Relaxed surfaces of ThNiCuSi2 (I-4m2)

Miller indices refer to the conventional cell with roughly a = 4.1 Å, c = 9.6 Å. A slab's termination, or an adsorbate's site, needn't be the most stable one. Unless it was free, the lattice is the bulk crystal's, which may come from another functional.

A (103) slab (6 Cu, 6 Ni, 12 Si and 6 Th atoms), relaxed in PBEsol with the first 10 atoms held:
30
Lattice="4.0506 0 0 -2.0253 7.7507 0 0 0 29.4519" pbc="T T F"
Ni 0 2.894 12.84
Si 0 0.569 13.166
Th 0 5.975 13.468
Si 2.025 3.631 13.771
Cu 2.025 1.306 14.097
Ni 2.025 7.469 15.355
Si 2.025 5.144 15.681
Th 0 2.8 15.983
Si 2.025 0.456 16.286
Cu 0 5.882 16.612
Ni 2.026 1.467 8.253
Si 0 6.888 8.3
Si 0 2.442 8.535
Th 2.025 4.699 8.578
Cu 0 0.084 8.837
Ni 0 5.963 10.499
Si 0 3.682 10.65
Th 2.026 1.372 10.908
Si 2.026 6.848 11.171
Cu 2.025 4.488 11.582
Ni 2.026 4.275 17.905
Si 2.026 1.929 18.254
Th 2.025 7.371 18.492
Si 0 5.062 18.805
Cu 0.001 2.75 18.996
Ni 2.025 1.034 20.507
Si 0 6.411 20.824
Th 2.026 4.102 20.893
Si 0 1.918 21.224
Cu 2.025 7.358 21.335

A (112) slab (6 Cu, 6 Ni, 12 Si and 6 Th atoms), relaxed in PBEsol:
30
Lattice="5.6 0 0 0 5.7285 0 0 0 29.1725" pbc="T T F"
Si 3.131 5.686 7.796
Cu 1.418 1.345 8.525
Th 4.171 2.873 8.494
Ni 1.41 4.416 8.649
Si 5.164 0.011 8.999
Si 1.657 2.843 10.252
Ni 5.487 1.443 10.869
Cu 5.506 4.298 10.869
Th 2.71 5.722 10.937
Si 3.748 2.869 11.505
Si 0.155 5.726 12.715
Cu 4.009 1.441 13.367
Th 1.212 2.863 13.355
Ni 4.001 4.288 13.369
Si 2.248 0.002 13.974
Si 4.298 2.866 15.198
Ni 2.545 1.424 15.803
Cu 2.537 4.306 15.806
Th 5.334 5.728 15.817
Si 0.79 2.862 16.457
Si 2.798 0.005 17.667
Th 3.835 2.858 18.236
Cu 1.04 1.434 18.303
Ni 1.058 4.307 18.304
Si 4.888 5.707 18.92
Si 1.381 2.875 20.174
Ni 5.135 1.552 20.523
Cu 5.127 4.209 20.648
Th 2.374 0.009 20.678
Si 3.414 2.822 21.376

A (116) slab (8 Cu, 8 Ni, 16 Si and 8 Th atoms), relaxed in PBEsol:
40
Lattice="5.7285 0 0 0 9.8484 0 0 0 26.0897" pbc="T T F"
Si 5.686 2.877 7.995
Cu 4.456 4.815 8.326
Th 0.005 9.764 8.331
Si 0.045 6.751 8.407
Ni 1.188 4.73 8.492
Si 2.878 0.361 9.127
Cu 1.571 2.253 9.537
Ni 4.208 2.209 9.59
Th 2.865 7.22 9.582
Si 2.895 4.134 9.869
Si 5.722 7.803 10.611
Ni 1.407 9.642 10.938
Th 0.02 4.714 10.966
Cu 4.288 9.645 10.978
Si 0.01 1.632 11.243
Si 2.874 5.316 12.008
Cu 1.428 7.136 12.343
Ni 4.3 7.152 12.339
Th 2.858 2.203 12.358
Si 2.852 8.966 12.686
Si 5.716 2.79 13.403
Cu 4.292 4.62 13.747
Th 5.723 9.553 13.732
Ni 1.436 4.605 13.75
Si 0.009 6.441 14.082
Si 2.875 0.276 14.847
Cu 1.424 2.112 15.112
Th 2.884 7.042 15.124
Ni 4.272 2.114 15.152
Si 2.858 3.954 15.479
Si 0.031 7.623 16.221
Th 0.001 4.537 16.508
Ni 1.344 9.548 16.5
Cu 4.436 9.504 16.553
Si 0.014 1.547 16.962
Ni 4.052 7.026 17.598
Si 2.91 5.006 17.683
Th 2.869 1.992 17.759
Cu 1.592 6.941 17.764
Si 2.821 8.879 18.095

A (102) slab (7 Cu, 7 Ni, 14 Si and 7 Th atoms), relaxed in PBEsol with the first 13 atoms held:
35
Lattice="4.0506 0 0 0 12.58 0 0 0 26.4465" pbc="T T F"
Cu 2.025 2.914 11.674
Ni 2.025 9.204 11.674
Th 2.025 12.349 11.674
Si 0 10.112 12.439
Si 2.025 6.991 12.458
Ni 0 1.609 13.223
Th 0 4.754 13.223
Cu 0 7.899 13.223
Si 2.025 2.518 13.988
Si 0 11.977 14.008
Cu 2.025 0.305 14.773
Ni 2.025 6.595 14.773
Th 2.025 9.74 14.773
Si 0 4.811 8.078
Cu 2.025 5.719 8.504
Th 2.025 2.601 8.704
Si 0 0.296 9.146
Ni 2.025 11.853 9.053
Si 2.025 9.564 9.394
Cu 0 10.571 9.972
Th 0 7.391 10.089
Ni 0 4.145 10.358
Si 2.025 5.171 10.829
Si 0 1.948 10.928
Si 2.025 4.373 15.492
Si 0 7.514 15.541
Cu 0 5.275 16.213
Th 0 2.151 16.395
Ni 0 11.557 16.457
Si 2.025 12.548 17.071
Si 0 9.248 17.235
Cu 2.025 10.289 17.555
Ni 2.025 4.148 17.737
Th 2.025 6.954 17.78
Si 0 4.69 18.526
